Relaxed surfaces of BiPd3Te2Sb (P3m1)

Miller indices refer to the conventional cell with roughly a = 4.1 Å, c = 10.9 Å. A slab's termination, or an adsorbate's site, needn't be the most stable one. Unless it was free, the lattice is the bulk crystal's, which may come from another functional.

A (0001) slab (1 Bi, 3 Pd, 1 Sb and 2 Te atoms), relaxed in RPBE with the first 4 atoms held:
7
Lattice="4.2033 0 0 -2.1016 3.6401 0 0 0 23.0134" pbc="T T F"
Bi 0 2.427 6.039
Pd 0 0 7.464
Te 2.102 1.213 8.832
Pd 0 0 10.384
Sb 0 2.427 11.863
Pd 0 0 13.218
Te 2.102 1.213 14.481

A (0001) slab with O added as an adsorbate (3 Bi, 1 O, 9 Pd, 3 Sb and 6 Te atoms), relaxed in RPBE with the first 12 atoms held:
22
Lattice="0 7.2803 0 -6.3049 3.6401 0 0 0 23.0134" pbc="T T F"
Te -2.102 1.213 6.06
Te -4.203 4.854 6.06
Te 0 4.854 6.06
Pd 0 0 7.312
Pd -2.102 3.64 7.312
Pd -4.203 7.28 7.312
Sb -4.203 2.427 8.705
Sb 0 2.427 8.705
Sb -2.102 6.067 8.705
Pd 0 0 10.13
Pd -2.102 3.64 10.13
Pd -4.203 7.28 10.13
Te -4.223 4.817 11.659
Te 0 4.803 11.666
Te -2.082 8.457 11.659
Pd -2.115 3.583 13.073
Pd 0 7.014 13.09
Pd -4.19 7.223 13.073
Bi -2.144 6.009 14.541
Bi -4.161 9.649 14.541
Bi 0 2.983 14.839
O 0 0.891 14.866

A (0001) slab with OH added as an adsorbate (3 Bi, 1 H, 1 O, 9 Pd, 3 Sb and 6 Te atoms), relaxed in RPBE with the first 12 atoms held:
23
Lattice="0 7.2803 0 -6.3049 3.6401 0 0 0 23.0134" pbc="T T F"
Te -2.102 1.213 6.06
Te -4.203 4.854 6.06
Te 0 4.854 6.06
Pd 0 0 7.312
Pd -2.102 3.64 7.312
Pd -4.203 7.28 7.312
Sb -4.203 2.427 8.705
Sb 0 2.427 8.705
Sb -2.102 6.067 8.705
Pd 0 0 10.13
Pd -2.102 3.64 10.13
Pd -4.203 7.28 10.13
Te -2.093 1.209 11.544
Te -0.019 4.803 11.781
Te -4.17 4.895 11.781
Pd -0.034 7.298 13.017
Pd -2.144 3.544 13.089
Pd -4.139 7.365 13.087
Bi -4.261 9.74 14.519
Bi -0.207 2.281 14.612
Bi -2.08 6.311 14.609
O -1.424 8.096 16.138
H -2.154 8.517 16.627

A (0001) slab with OH added as an adsorbate (3 Bi, 1 H, 1 O, 9 Pd, 3 Sb and 6 Te atoms), relaxed in RPBE with the first 12 atoms held:
23
Lattice="0 7.2803 0 -6.3049 3.6401 0 0 0 23.0134" pbc="T T F"
Te -2.102 1.213 6.06
Te -4.203 4.854 6.06
Te 0 4.854 6.06
Pd 0 0 7.312
Pd -2.102 3.64 7.312
Pd -4.203 7.28 7.312
Sb -4.203 2.427 8.705
Sb 0 2.427 8.705
Sb -2.102 6.067 8.705
Pd 0 0 10.13
Pd -2.102 3.64 10.13
Pd -4.203 7.28 10.13
Te -6.303 8.492 11.498
Te -2.078 1.243 11.784
Te -4.217 4.817 11.785
Pd -4.246 7.305 13.025
Pd -2.04 3.714 13.077
Pd -0.034 7.189 13.078
Bi -2.118 6.075 14.529
Bi -6.301 6.323 14.615
Bi -4.427 9.572 14.619
O -6.031 8.335 16.035
H -5.645 8.112 16.9

A (0001) slab with OH added as an adsorbate (3 Bi, 1 H, 1 O, 9 Pd, 3 Sb and 6 Te atoms), relaxed in RPBE with the first 12 atoms held:
23
Lattice="0 7.2803 0 -6.3049 3.6401 0 0 0 23.0134" pbc="T T F"
Te -2.102 1.213 6.06
Te -4.203 4.854 6.06
Te 0 4.854 6.06
Pd 0 0 7.312
Pd -2.102 3.64 7.312
Pd -4.203 7.28 7.312
Sb -4.203 2.427 8.705
Sb 0 2.427 8.705
Sb -2.102 6.067 8.705
Pd 0 0 10.13
Pd -2.102 3.64 10.13
Pd -4.203 7.28 10.13
Te -4.197 4.861 11.644
Te -0.006 4.861 11.644
Te -2.102 8.468 11.675
Pd -2.102 3.561 13.078
Pd -6.22 3.674 13.106
Pd -4.288 7.314 13.106
Bi -2.102 6.015 14.412
Bi -4.188 2.424 14.557
Bi -0.015 2.424 14.557
O -2.102 5.597 16.556
H -2.102 6.429 17.061
